Relaxed surfaces of Sr8Ti7O24 (Aea2)

Miller indices refer to the conventional cell with roughly a = 5.6 Å, b = 61.7 Å, c = 5.5 Å. A slab's termination, or an adsorbate's site, needn't be the most stable one. Unless it was free, the lattice is the bulk crystal's, which may come from another functional.

A (010) slab (48 O, 16 Sr and 14 Ti atoms), relaxed in r2SCAN+U:
78
Lattice="5.5514 0 0 0 5.538 0 0 0 44.7571" pbc="T T F"
O 2.321 2.174 7.708
O 0.454 4.942 7.708
Sr 0.078 2.702 8.628
Sr 2.698 5.471 8.628
O 5.254 0.149 8.729
O 3.073 2.918 8.729
O 1.452 1.38 10.527
O 1.324 4.149 10.527
Ti 2.79 2.704 10.7
Ti 5.537 5.473 10.7
O 4.202 1.402 10.808
O 4.125 4.171 10.808
O 0.18 0.014 12.636
Sr 0 2.73 12.624
O 2.596 2.783 12.636
Sr 2.776 5.499 12.624
O 4.145 1.378 14.461
O 4.183 4.147 14.461
Ti 2.774 2.72 14.585
Ti 0.002 5.489 14.585
O 1.374 1.409 14.704
O 1.402 4.178 14.704
O 5.388 0.01 16.532
Sr 0.002 2.738 16.532
O 2.94 2.779 16.532
Sr 2.774 5.507 16.532
O 1.398 1.384 18.367
O 1.378 4.153 18.367
Ti 2.777 2.728 18.481
Ti 5.55 5.497 18.481
O 4.17 1.401 18.595
O 4.157 4.17 18.595
O 0.158 0.008 20.43
Sr 5.55 2.742 20.43
O 2.618 2.777 20.43
Sr 2.777 5.511 20.43
O 4.162 1.392 22.267
O 4.165 4.161 22.267
Ti 2.776 2.731 22.379
Ti 0 5.5 22.379
O 1.389 1.392 22.49
O 1.386 4.161 22.49
O 5.394 0.008 24.327
Sr 0.001 2.742 24.327
O 2.934 2.777 24.327
Sr 2.775 5.511 24.327
O 1.381 1.401 26.162
O 1.395 4.17 26.162
Ti 2.775 2.728 26.276
Ti 0.001 5.497 26.276
O 4.153 1.384 26.39
O 4.174 4.153 26.39
O 0.164 0.01 28.225
Sr 5.55 2.738 28.225
O 2.612 2.779 28.225
Sr 2.778 5.507 28.225
O 4.177 1.409 30.053
O 4.15 4.178 30.053
Ti 2.777 2.72 30.172
Ti 5.55 5.489 30.172
O 1.407 1.378 30.296
O 1.369 4.147 30.296
O 5.371 0.014 32.121
Sr 0 2.73 32.133
O 2.956 2.783 32.121
Sr 2.775 5.499 32.133
O 1.35 1.402 33.949
O 1.426 4.171 33.949
Ti 2.762 2.704 34.057
Ti 0.014 5.473 34.057
O 4.099 1.38 34.23
O 4.228 4.149 34.23
O 0.297 0.149 36.028
O 2.479 2.918 36.028
Sr 5.473 2.702 36.129
Sr 2.854 5.471 36.129
O 3.23 2.174 37.049
O 5.097 4.942 37.049

A (111) slab (144 O, 48 Sr and 42 Ti atoms), relaxed in r2SCAN+U with the first 80 atoms held:
234
Lattice="7.8414 0 0 1.9556 30.8939 0 0 0 27.0964" pbc="T T F"
Sr 1.971 13.103 11.613
Sr 5.849 13.106 11.571
O 1.213 15.496 11.753
O 2.27 16.504 11.863
O 7.907 18.347 11.886
Ti 1.939 18.493 11.947
Ti 5.858 18.493 11.945
O 3.932 18.581 11.91
O 1.878 20.431 11.895
O 6.032 20.416 12.128
O 3.953 22.252 12.145
O 7.871 22.482 12.142
Ti 1.948 22.368 12.181
Ti 5.87 22.368 12.182
O 5.8 24.319 12.153
O 2.102 24.305 12.374
O 7.87 26.147 12.393
Ti 1.955 26.256 12.424
Ti 5.874 26.256 12.423
O 3.95 26.368 12.389
O 1.88 28.209 12.404
O 5.863 15.45 12.479
O 6.018 28.196 12.621
O 3.949 30.039 12.632
O 7.87 30.256 12.646
O 3.845 1.206 12.652
Ti 1.956 30.146 12.669
Ti 5.877 30.146 12.669
O 0.142 1.192 12.868
O 5.915 3.035 12.87
Ti 3.92 3.142 12.918
Ti 7.84 3.142 12.918
O 1.994 3.253 12.902
O 7.765 5.097 12.895
O 4.067 5.083 13.117
O 1.995 6.921 13.116
O 5.918 7.149 13.149
O 3.843 8.987 13.132
Ti 3.913 7.029 13.17
Ti 7.835 7.029 13.172
O 7.78 12.91 13.223
O 7.998 8.972 13.365
O 5.897 10.819 13.381
Ti 3.904 10.902 13.429
Ti 7.823 10.902 13.427
O 2.03 11.055 13.387
O 4.235 12.886 13.597
O 3.178 13.9 13.616
Sr 7.814 16.294 13.738
Sr 3.936 16.291 13.78
O 5.914 18.225 13.805
O 1.984 18.456 13.874
Sr 3.915 20.276 14.008
Sr 7.84 20.276 14.012
O 1.983 22.128 14.087
O 5.921 22.357 14.103
Sr 7.844 24.184 14.249
O 7.828 13.854 14.342
Sr 3.926 24.184 14.252
O 5.903 26.023 14.338
O 2 26.243 14.352
Sr 3.928 28.076 14.494
Sr 7.85 28.076 14.495
O 1.991 29.915 14.586
O 5.911 30.132 14.599
Sr 1.973 1.073 14.742
Sr 5.893 1.073 14.741
O 3.965 2.91 14.832
O 7.868 3.13 14.846
Sr 1.968 4.965 14.992
Sr 5.891 4.965 14.994
O 7.886 6.796 15.078
O 3.948 7.025 15.091
Sr 5.88 8.872 15.247
Sr 1.964 8.872 15.251
O 3.949 10.695 15.345
O 7.879 10.933 15.306
O 1.904 16.279 15.402
Sr 1.938 12.857 15.484
Sr 5.901 12.854 15.526
O 5.971 17.033 7.116
Sr 5.688 13.588 8.044
O 3.973 18.692 8.046
O 5.915 20.685 8.047
O 1.966 16.811 8.12
Ti 1.95 18.566 8.134
O 7.854 18.712 8.068
Ti 5.873 18.855 8.1
O 5.886 16.138 8.184
O 1.999 20.743 8.192
O 7.912 12.725 8.339
Ti 1.916 22.575 8.344
O 7.879 22.648 8.274
O 3.985 22.65 8.265
O 2.014 24.62 8.277
Ti 5.842 22.659 8.37
O 5.926 24.576 8.455
O 3.986 26.537 8.52
O 7.891 26.534 8.511
O 5.935 28.479 8.534
Ti 1.916 26.441 8.583
Ti 5.844 26.541 8.606
O 2.009 28.489 8.681
O 7.893 1.483 8.78
O 3.982 30.421 8.761
Ti 5.837 30.366 8.843
O 7.895 30.422 8.762
Ti 9.756 30.366 8.841
O 3.971 1.467 8.937
O 2.013 3.414 9.002
O 5.936 3.421 9.013
O 3.943 5.367 9.028
Ti 7.798 3.32 9.083
Ti 3.872 3.376 9.093
O 7.883 5.381 9.193
O 3.499 13.139 9.229
Ti 7.783 7.241 9.341
O 5.91 7.299 9.258
O 1.99 7.354 9.257
O 7.747 9.329 9.293
O 5.709 11.459 9.342
Ti 3.871 7.206 9.351
O 3.958 9.252 9.517
Ti 7.901 11.137 9.526
O 1.921 11.143 9.628
Ti 3.893 11.095 9.645
O 7.687 13.407 9.631
Sr 3.872 16.645 9.748
Sr 7.889 16.594 9.755
O 5.904 18.608 9.939
O 4.307 14.142 9.961
O 1.994 18.61 9.98
Sr 7.872 20.539 9.988
Sr 3.861 20.551 9.99
O 5.906 22.408 10.177
O 1.996 22.614 10.188
Sr 3.901 24.448 10.233
Sr 7.829 24.439 10.244
O 1.985 26.298 10.421
O 5.919 26.5 10.435
Sr 3.886 28.329 10.484
Sr 7.845 28.328 10.474
Sr 1.956 1.321 10.722
Sr 5.859 1.32 10.73
O 5.912 30.183 10.667
O 1.991 30.377 10.679
O 7.881 3.176 10.912
O 3.943 3.373 10.924
Sr 1.926 5.206 10.981
Sr 5.875 5.202 10.973
O 3.942 7.035 11.166
O 7.858 7.278 11.172
Sr 1.926 9.09 11.244
Sr 5.892 9.113 11.247
O 7.751 11.088 11.416
O 3.977 11.267 11.442
O 5.835 16.492 11.439
O 5.067 15.24 15.739
O 6.152 16.23 15.8
O 3.97 18.129 15.848
O 7.842 18.31 15.828
O 5.814 20.196 15.812
Ti 1.915 18.187 15.924
Ti 5.855 18.227 15.927
O 2.061 20.173 16.029
O 7.862 22.049 16.087
Ti 1.98 22.08 16.132
Ti 5.893 22.095 16.136
O 3.939 22.203 16.077
O 1.91 24.072 16.115
O 5.972 24.06 16.293
O 3.943 25.939 16.335
O 7.863 26.076 16.328
Ti 1.982 26 16.383
Ti 5.903 25.992 16.385
O 5.834 27.956 16.364
O 1.638 15.299 16.462
O 2.051 27.944 16.54
O 7.792 0.944 16.612
O 7.864 29.82 16.573
Ti 1.983 29.9 16.631
Ti 5.906 29.906 16.633
O 3.944 29.962 16.584
O 4.025 0.935 16.788
O 1.988 2.794 16.81
O 5.908 2.964 16.841
Ti 3.944 2.909 16.885
Ti 7.874 2.924 16.882
O 3.849 4.831 16.858
O 7.966 4.817 17.025
O 5.905 6.649 17.049
Ti 3.943 6.82 17.131
Ti 7.856 6.833 17.136
O 1.99 6.875 17.096
O 7.74 8.712 17.053
O 4.081 8.704 17.22
O 3.915 12.708 17.224
O 1.982 10.503 17.288
O 5.936 10.839 17.319
Ti 3.863 10.659 17.424
O 8.153 12.647 17.43
Ti 7.818 10.691 17.499
O 7.115 13.555 17.727
Sr 3.778 15.937 17.705
Sr 3.951 19.996 17.729
Sr 7.84 20.026 17.727
O 1.975 18.098 17.765
O 5.938 18.343 17.771
Sr 7.432 16.02 17.9
O 5.888 21.909 18.014
O 1.987 22.092 18.032
Sr 3.913 23.926 17.957
Sr 7.906 23.931 17.951
O 3.245 13.485 18.24
Sr 3.984 27.843 18.202
Sr 7.843 27.839 18.206
O 1.972 25.798 18.27
O 5.908 25.974 18.282
Sr 1.965 0.856 18.456
Sr 5.953 0.859 18.45
O 5.901 29.678 18.518
O 1.979 29.851 18.529
Sr 2.019 4.783 18.704
Sr 5.895 4.768 18.707
O 7.873 2.667 18.766
O 3.935 2.837 18.777
O 3.96 6.56 19.011
O 7.855 6.695 19.018
Sr 1.958 8.716 19.029
Sr 5.889 8.67 18.99
O 5.555 15.209 19.115
O 7.806 10.217 19.24
O 4.023 10.426 19.219
Sr 5.38 12.892 19.269

A (111) slab (144 O, 48 Sr and 42 Ti atoms), relaxed in r2SCAN+U with the first 80 atoms held:
234
Lattice="7.8414 0 0 1.9556 30.8939 0 0 0 27.0964" pbc="T T F"
Sr 1.971 13.103 11.613
Sr 5.849 13.106 11.571
O 1.213 15.496 11.753
O 2.27 16.504 11.863
O 7.907 18.347 11.886
Ti 1.939 18.493 11.947
Ti 5.858 18.493 11.945
O 3.932 18.581 11.91
O 1.878 20.431 11.895
O 6.032 20.416 12.128
O 3.953 22.252 12.145
O 7.871 22.482 12.142
Ti 1.948 22.368 12.181
Ti 5.87 22.368 12.182
O 5.8 24.319 12.153
O 2.102 24.305 12.374
O 7.87 26.147 12.393
Ti 1.955 26.256 12.424
Ti 5.874 26.256 12.423
O 3.95 26.368 12.389
O 1.88 28.209 12.404
O 5.863 15.45 12.479
O 6.018 28.196 12.621
O 3.949 30.039 12.632
O 7.87 30.256 12.646
O 3.845 1.206 12.652
Ti 1.956 30.146 12.669
Ti 5.877 30.146 12.669
O 0.142 1.192 12.868
O 5.915 3.035 12.87
Ti 3.92 3.142 12.918
Ti 7.84 3.142 12.918
O 1.994 3.253 12.902
O 7.765 5.097 12.895
O 4.067 5.083 13.117
O 1.995 6.921 13.116
O 5.918 7.149 13.149
O 3.843 8.987 13.132
Ti 3.913 7.029 13.17
Ti 7.835 7.029 13.172
O 7.78 12.91 13.223
O 7.998 8.972 13.365
O 5.897 10.819 13.381
Ti 3.904 10.902 13.429
Ti 7.823 10.902 13.427
O 2.03 11.055 13.387
O 4.235 12.886 13.597
O 3.178 13.9 13.616
Sr 7.814 16.294 13.738
Sr 3.936 16.291 13.78
O 5.914 18.225 13.805
O 1.984 18.456 13.874
Sr 3.915 20.276 14.008
Sr 7.84 20.276 14.012
O 1.983 22.128 14.087
O 5.921 22.357 14.103
Sr 7.844 24.184 14.249
O 7.828 13.854 14.342
Sr 3.926 24.184 14.252
O 5.903 26.023 14.338
O 2 26.243 14.352
Sr 3.928 28.076 14.494
Sr 7.85 28.076 14.495
O 1.991 29.915 14.586
O 5.911 30.132 14.599
Sr 1.973 1.073 14.742
Sr 5.893 1.073 14.741
O 3.965 2.91 14.832
O 7.868 3.13 14.846
Sr 1.968 4.965 14.992
Sr 5.891 4.965 14.994
O 7.886 6.796 15.078
O 3.948 7.025 15.091
Sr 5.88 8.872 15.247
Sr 1.964 8.872 15.251
O 3.949 10.695 15.345
O 7.879 10.933 15.306
O 1.904 16.279 15.402
Sr 1.938 12.857 15.484
Sr 5.901 12.854 15.526
O 5.958 17.036 7.1
Sr 5.687 13.594 8.045
O 5.915 20.681 8.048
O 1.967 16.807 8.123
Ti 1.951 18.562 8.135
O 3.971 18.689 8.05
O 7.853 18.705 8.073
Ti 5.874 18.852 8.099
O 5.889 16.151 8.178
O 1.998 20.743 8.195
O 7.911 12.729 8.34
Ti 1.914 22.571 8.344
O 3.987 22.649 8.266
O 7.879 22.648 8.275
O 2.014 24.62 8.277
Ti 5.841 22.656 8.371
O 5.926 24.577 8.459
O 3.986 26.538 8.521
O 7.891 26.535 8.513
O 5.935 28.481 8.535
Ti 1.916 26.438 8.583
Ti 5.843 26.536 8.607
O 2.009 28.491 8.682
O 7.893 1.486 8.78
O 3.982 30.424 8.762
Ti 5.837 30.362 8.843
O 7.895 30.424 8.763
Ti 9.755 30.364 8.841
O 3.971 1.47 8.938
O 2.013 3.417 9.003
O 5.936 3.425 9.013
O 3.942 5.371 9.027
Ti 7.799 3.319 9.082
Ti 3.873 3.372 9.093
O 7.882 5.385 9.193
O 3.5 13.144 9.23
Ti 7.785 7.242 9.341
O 5.91 7.303 9.259
O 1.989 7.357 9.258
O 7.747 9.333 9.293
O 5.709 11.463 9.344
Ti 3.874 7.205 9.351
O 3.957 9.256 9.517
Ti 7.9 11.14 9.526
O 1.92 11.147 9.629
Ti 3.892 11.096 9.645
O 7.685 13.412 9.63
Sr 3.873 16.649 9.749
Sr 7.891 16.598 9.756
O 5.902 18.608 9.942
O 4.308 14.145 9.963
O 1.994 18.607 9.981
Sr 3.862 20.55 9.987
Sr 7.872 20.537 9.985
O 5.906 22.406 10.177
O 1.996 22.614 10.189
Sr 3.901 24.446 10.231
Sr 7.83 24.438 10.242
O 1.985 26.298 10.421
O 5.919 26.501 10.436
Sr 3.886 28.328 10.483
Sr 7.845 28.327 10.473
Sr 1.956 1.32 10.721
Sr 5.859 1.32 10.729
O 5.912 30.183 10.667
O 1.991 30.378 10.68
O 7.881 3.177 10.913
O 3.943 3.374 10.925
Sr 1.927 5.205 10.981
Sr 5.875 5.202 10.972
O 3.942 7.037 11.167
O 7.858 7.28 11.172
Sr 1.927 9.09 11.243
Sr 5.892 9.112 11.246
O 7.75 11.09 11.417
O 3.977 11.269 11.443
O 5.836 16.491 11.439
O 5.087 15.243 15.733
O 6.17 16.231 15.813
O 7.845 18.313 15.832
O 5.813 20.197 15.812
O 3.974 18.124 15.852
Ti 1.934 18.185 15.925
Ti 5.868 18.231 15.929
O 2.069 20.171 16.036
O 7.864 22.045 16.087
Ti 1.982 22.082 16.132
Ti 5.895 22.099 16.134
O 3.94 22.205 16.078
O 1.91 24.071 16.114
O 5.976 24.06 16.293
O 3.944 25.936 16.335
O 7.864 26.078 16.328
Ti 1.982 26.001 16.382
Ti 5.903 25.994 16.385
O 5.833 27.955 16.364
O 1.748 15.282 16.469
O 2.055 27.944 16.539
O 7.79 0.945 16.611
O 7.865 29.817 16.573
Ti 1.982 29.9 16.63
Ti 5.906 29.907 16.633
O 3.945 29.965 16.584
O 4.029 0.935 16.787
O 1.989 2.791 16.809
O 5.909 2.969 16.84
Ti 3.944 2.911 16.884
Ti 7.874 2.925 16.882
O 3.845 4.832 16.858
O 7.973 4.817 17.024
O 5.906 6.643 17.049
Ti 3.945 6.825 17.13
Ti 7.857 6.832 17.136
O 1.992 6.884 17.097
O 7.732 8.712 17.051
O 4.095 8.707 17.219
O 3.911 12.712 17.238
O 1.985 10.494 17.295
O 5.948 10.861 17.327
Ti 3.866 10.667 17.431
Ti 7.826 10.685 17.502
O 8.191 12.641 17.49
O 7.145 13.583 17.625
Sr 3.866 15.95 17.728
Sr 3.962 20.007 17.729
Sr 7.845 20.029 17.728
O 1.968 18.078 17.766
O 5.937 18.347 17.774
Sr 7.539 16.04 17.865
O 5.889 21.907 18.013
O 1.988 22.092 18.033
Sr 3.913 23.93 17.957
Sr 7.907 23.934 17.951
Sr 3.983 27.845 18.202
Sr 7.843 27.841 18.206
O 3.319 13.505 18.295
O 1.973 25.798 18.27
O 5.908 25.973 18.282
Sr 1.965 0.857 18.456
Sr 5.953 0.859 18.451
O 5.902 29.678 18.518
O 1.98 29.851 18.529
Sr 2.021 4.783 18.704
Sr 5.895 4.767 18.707
O 7.873 2.668 18.765
O 3.937 2.838 18.776
O 3.961 6.564 19.011
O 7.857 6.694 19.017
Sr 1.965 8.711 19.034
Sr 5.893 8.663 18.993
O 5.683 15.209 19.11
O 7.809 10.206 19.244
O 4.034 10.423 19.22
Sr 5.467 12.879 19.233

A (100) slab (96 O, 32 Sr and 28 Ti atoms), relaxed in r2SCAN+U:
156
Lattice="5.538 0 0 -2.769 30.8316 0 0 0 26.5134" pbc="T T F"
O -0.505 13.2 8.003
O 1.657 0.019 8.084
O 1.672 3.925 8.086
O 1.686 7.864 8.099
O 1.77 11.685 8.066
O -1.187 19.009 8.133
O -1.138 23.039 8.092
O -1.131 26.929 8.089
O 3.2 16.197 8.526
Sr 2.859 13.775 8.925
O -0.135 1.968 9.025
O -0.108 5.884 9.017
O -0.14 9.803 9.02
Ti 0.315 11.721 9.013
Sr -0.067 16.991 9.008
Sr 0.03 21.055 9.005
O 2.591 21.097 8.973
O 2.603 24.977 9.047
O 2.621 28.891 9.011
Ti 0.263 0.032 9.142
Sr 2.85 1.981 9.072
Ti 0.279 3.943 9.144
Sr 2.864 5.898 9.056
Ti 0.291 7.852 9.149
Sr 2.89 9.825 9.127
O 0.176 13.864 9.138
O 2.414 17.266 9.148
Ti 3.004 23.047 9.149
Sr 0.054 24.989 9.079
Ti 3.016 26.957 9.149
Sr 0.063 28.901 9.061
Ti 2.966 19.193 9.195
O 1.093 19.13 10.229
O 3.937 0.004 10.282
O 3.95 3.932 10.276
O 3.967 7.816 10.289
O 1.123 22.985 10.277
O 1.151 26.945 10.279
O 3.958 11.908 10.373
O 1.182 0.011 10.708
O 1.194 3.927 10.71
O 1.203 7.85 10.714
O 1.218 11.717 10.679
O -1.627 23 10.721
O -1.604 26.952 10.713
O -1.659 19.168 10.764
O 3.202 14.685 11.184
O -0.264 17.119 11.535
Ti 2.91 0.042 11.826
O 2.76 1.967 11.847
Ti 2.925 3.953 11.825
Ti 2.935 7.855 11.835
O 2.806 9.78 11.839
Ti 2.839 11.743 11.831
Sr -0.058 13.678 11.814
Ti 0.09 19.13 11.798
Ti 0.106 23.045 11.822
O -0.042 24.973 11.827
Ti 0.127 26.961 11.825
Sr 0.093 1.988 11.942
Sr 0.099 5.905 11.935
O 2.765 5.874 11.862
Sr 0.079 9.852 11.928
Sr 2.77 17.013 11.904
O -0.047 21.048 11.927
Sr 2.838 24.994 11.947
O -0.021 28.886 11.873
Sr 2.839 28.912 11.943
Sr 2.791 21.078 11.97
O 2.572 13.74 12.122
O 0.486 16.097 12.283
O 1.446 18.976 13.035
O 4.29 0.021 13.087
O 4.306 3.918 13.082
O 4.319 7.83 13.088
O 4.273 11.727 13.122
O 1.486 23.047 13.084
O 1.508 26.916 13.084
O 1.521 0.021 13.427
O 1.537 3.918 13.431
O 1.55 7.83 13.425
O 1.504 11.727 13.391
O -1.283 23.047 13.43
O -1.261 26.916 13.429
O -1.323 18.976 13.478
O 3.255 16.097 14.23
O -0.197 13.74 14.391
Sr 0.022 21.078 14.543
Sr 2.862 1.988 14.571
Sr 2.868 5.905 14.578
Sr 2.848 9.852 14.586
Sr 0.001 17.013 14.61
O 2.722 21.048 14.586
Sr 0.069 24.994 14.566
Sr 0.07 28.912 14.571
O 2.748 28.886 14.64
Ti 0.141 0.042 14.687
O -0.009 1.967 14.666
Ti 0.156 3.953 14.689
O -0.004 5.874 14.652
Ti 0.166 7.855 14.678
O 0.037 9.78 14.674
Ti 0.07 11.743 14.682
Sr 2.711 13.678 14.7
Ti 2.859 19.13 14.715
Ti 2.875 23.045 14.691
O 2.727 24.973 14.687
Ti 2.896 26.961 14.688
O 2.505 17.119 14.978
O 0.433 14.685 15.329
O 1.11 19.168 15.75
O 3.951 0.011 15.805
O 3.963 3.927 15.803
O 3.972 7.85 15.799
O 3.987 11.717 15.835
O 1.142 23 15.792
O 1.165 26.952 15.8
O 1.189 11.908 16.141
O 1.168 0.004 16.232
O 1.181 3.932 16.237
O 1.198 7.816 16.224
O -1.646 22.985 16.236
O -1.618 26.945 16.235
O -1.676 19.13 16.284
Ti 0.197 19.193 17.319
Ti 3.032 0.032 17.371
Sr 0.081 1.981 17.441
Ti 3.048 3.943 17.369
Ti 3.06 7.852 17.364
Sr 0.121 9.825 17.386
O 2.945 13.864 17.375
O -0.355 17.266 17.366
Ti 0.235 23.047 17.365
Sr 2.823 24.989 17.434
Ti 0.247 26.957 17.365
O 2.634 1.968 17.488
Sr 0.095 5.898 17.457
O 2.661 5.884 17.496
O 2.629 9.803 17.494
Ti 3.084 11.721 17.5
Sr 2.702 16.991 17.505
O -0.178 21.097 17.54
Sr 2.799 21.055 17.508
O -0.166 24.977 17.466
O -0.148 28.891 17.502
Sr 2.832 28.901 17.452
Sr 0.09 13.775 17.588
O 0.431 16.197 17.988
O 4.426 0.019 18.429
O 4.441 3.925 18.428
O 4.455 7.864 18.414
O -0.999 11.685 18.447
O 1.582 19.009 18.38
O 1.631 23.039 18.422
O 1.638 26.929 18.425
O 2.264 13.2 18.51

A (111) slab (144 O, 48 Sr and 42 Ti atoms), relaxed in r2SCAN+U with the first 85 atoms held:
234
Lattice="7.8414 0 0 1.9556 30.8939 0 0 0 27.2624" pbc="T T F"
Sr 1.964 8.872 11.462
Sr 5.88 8.872 11.458
O 7.879 10.933 11.517
O 3.949 10.695 11.556
O 1.904 16.279 11.613
Sr 1.938 12.857 11.695
Sr 5.901 12.854 11.737
O 5.143 15.247 11.877
O 6.2 16.255 11.987
O 3.995 18.098 12.01
O 7.862 18.332 12.034
O 5.808 20.182 12.019
Ti 1.946 18.244 12.069
Ti 5.869 18.244 12.071
O 2.121 20.167 12.252
O 7.883 22.003 12.269
Ti 1.959 22.119 12.307
Ti 5.878 22.119 12.305
O 3.96 22.233 12.266
O 1.888 24.071 12.277
O 6.032 24.056 12.499
O 3.959 25.898 12.517
Ti 1.963 26.007 12.547
Ti 5.885 26.007 12.548
O 7.88 26.119 12.513
O 5.81 27.961 12.528
O 1.952 15.201 12.603
O 2.107 27.947 12.745
O 7.775 0.957 12.776
O 7.879 29.79 12.756
Ti 1.966 29.897 12.793
Ti 5.886 29.897 12.793
O 3.959 30.007 12.77
O 4.072 0.944 12.992
O 2.004 2.786 12.994
Ti 3.928 2.893 13.042
Ti 7.85 2.893 13.042
O 5.924 3.004 13.026
O 3.854 4.848 13.019
O 7.997 4.834 13.241
O 5.925 6.672 13.241
Ti 3.924 6.78 13.296
Ti 7.843 6.78 13.294
O 2.007 6.9 13.273
O 7.774 8.738 13.256
O 3.869 12.661 13.347
O 4.086 8.723 13.489
O 1.986 10.571 13.505
O 5.961 10.806 13.511
Ti 3.912 10.654 13.551
Ti 7.834 10.654 13.553
O 8.165 12.637 13.721
O 7.108 13.651 13.74
Sr 3.903 16.045 13.862
Sr 7.866 16.042 13.904
O 2.003 17.976 13.929
O 5.914 18.207 13.998
Sr 3.929 20.027 14.136
Sr 7.845 20.028 14.132
O 5.913 21.879 14.211
O 2.01 22.108 14.227
Sr 3.933 23.935 14.374
Sr 7.856 23.935 14.376
O 3.917 13.605 14.466
O 1.992 25.775 14.462
O 5.93 25.994 14.476
Sr 3.939 27.828 14.619
Sr 7.858 27.828 14.618
O 5.921 29.666 14.71
O 2 29.883 14.723
Sr 1.982 0.825 14.865
Sr 5.904 0.825 14.867
O 7.895 2.661 14.956
O 3.957 2.881 14.97
Sr 1.98 4.716 15.118
Sr 5.898 4.717 15.116
O 3.975 6.547 15.202
O 7.878 6.776 15.215
Sr 1.969 8.623 15.371
Sr 5.894 8.623 15.375
O 3.968 10.684 15.43
O 7.879 10.446 15.469
O 5.834 16.03 15.526
Sr 1.99 12.606 15.65
Sr 5.868 12.608 15.608
O 2.018 17.1 6.93
O 5.93 17.149 6.87
O 5.928 16.486 8.082
O 1.992 16.496 8.179
Ti 1.917 18.559 8.194
Ti 5.832 18.55 8.211
O 2.023 20.465 8.225
O 3.974 18.491 8.3
O 7.898 18.497 8.282
O 5.93 20.464 8.354
O 3.993 22.403 8.422
O 7.915 22.394 8.414
O 5.956 24.349 8.432
Ti 1.906 22.351 8.499
Ti 5.828 22.39 8.498
O 2.02 24.34 8.591
Ti 5.839 26.217 8.724
Ti 1.921 26.251 8.731
O 3.997 26.278 8.652
O 7.919 26.286 8.664
O 2.037 28.233 8.682
O 5.945 28.226 8.829
O 4.007 1.226 8.929
O 4.001 30.173 8.902
O 7.921 30.164 8.902
Ti 1.925 30.097 8.968
Ti 5.846 30.13 8.974
O 7.913 1.222 9.077
O 5.97 3.171 9.142
Ti 3.897 3.082 9.219
Ti 7.814 3.124 9.223
O 2.052 3.159 9.154
O 7.939 5.118 9.197
O 4.001 5.113 9.349
O 2.065 7.065 9.429
O 4.071 8.979 9.415
Ti 3.895 7.001 9.497
O 5.988 7.045 9.45
Ti 7.819 6.977 9.497
O 8.26 12.878 9.526
O 7.954 8.985 9.603
O 2.116 10.945 9.585
O 6.018 10.984 9.601
O 4.297 12.818 9.56
Ti 3.91 10.79 9.685
Ti 7.825 10.844 9.701
Sr 7.833 16.373 9.805
Sr 3.933 16.365 9.861
O 3.494 13.821 10.063
O 5.934 18.25 10.119
O 1.993 18.388 10.149
Sr 3.911 20.274 10.129
Sr 7.813 20.269 10.132
O 1.996 22.175 10.327
O 5.927 22.374 10.335
Sr 7.842 24.197 10.339
O 7.718 13.845 10.396
Sr 3.898 24.195 10.354
O 5.918 26.046 10.562
O 2.012 26.242 10.576
Sr 3.928 28.083 10.573
Sr 7.827 28.081 10.586
Sr 1.952 1.073 10.832
Sr 5.898 1.072 10.818
O 2.007 29.934 10.808
O 5.927 30.125 10.82
O 3.983 2.922 11.057
O 7.886 3.116 11.069
Sr 1.975 4.953 11.071
Sr 5.881 4.955 11.085
O 7.917 6.815 11.332
O 3.973 7.035 11.344
O 2.134 15.91 15.746
O 3.94 18.065 15.942
O 7.881 17.909 15.959
Ti 1.976 17.975 16.003
Ti 5.934 18.003 15.99
O 1.916 19.911 15.996
O 5.994 19.923 16.178
O 3.954 21.794 16.212
Ti 1.993 21.877 16.242
Ti 5.911 21.87 16.237
O 7.877 21.931 16.201
O 5.853 23.816 16.239
O 2.057 23.8 16.426
O 7.875 25.699 16.454
Ti 1.992 25.76 16.489
O 3.954 25.81 16.452
Ti 5.912 25.771 16.488
O 1.942 27.706 16.49
O 6.117 15.001 16.558
O 3.91 0.708 16.739
O 5.966 27.696 16.667
O 3.954 29.6 16.696
Ti 1.991 29.668 16.735
Ti 5.912 29.655 16.736
O 7.875 29.697 16.705
O 1.817 14.906 16.789
O 0.084 0.695 16.915
O 5.917 2.606 16.937
O 1.999 2.699 16.96
Ti 3.955 2.669 16.992
Ti 7.875 2.665 16.984
O 7.83 4.6 16.986
O 4.004 4.599 17.177
O 2 6.508 17.184
O 5.913 6.606 17.209
Ti 7.875 6.598 17.237
O 3.903 8.534 17.227
Ti 3.952 6.56 17.262
O 7.925 8.48 17.388
O 5.888 10.437 17.415
O 2.023 10.536 17.42
Ti 7.866 10.561 17.442
O 7.84 12.388 17.354
Sr 3.989 15.841 17.506
Ti 3.949 10.444 17.559
O 3.993 12.64 17.593
Sr 3.938 19.772 17.825
Sr 7.914 19.839 17.826
O 5.866 17.744 17.86
O 2.004 17.864 17.87
Sr 7.842 15.913 18.114
O 1.978 21.634 18.136
O 5.93 21.832 18.15
Sr 4 23.708 18.082
Sr 7.844 23.71 18.081
Sr 3.923 27.606 18.326
Sr 7.916 27.608 18.325
O 5.908 25.539 18.386
O 1.994 25.718 18.399
Sr 2.036 0.608 18.572
Sr 5.891 0.611 18.572
O 1.993 29.433 18.634
O 5.91 29.608 18.645
Sr 1.95 4.52 18.82
Sr 5.971 4.515 18.819
O 3.978 13.557 18.785
O 3.964 2.427 18.882
O 7.869 2.609 18.894
O 7.883 6.337 19.134
O 3.945 6.528 19.141
Sr 1.974 8.473 19.07
Sr 5.944 8.465 19.067
Sr 1.722 12.572 19.219
Sr 6.169 12.501 19.266
O 3.964 10.224 19.358
O 7.873 10.407 19.356
O 7.842 14.1 19.659
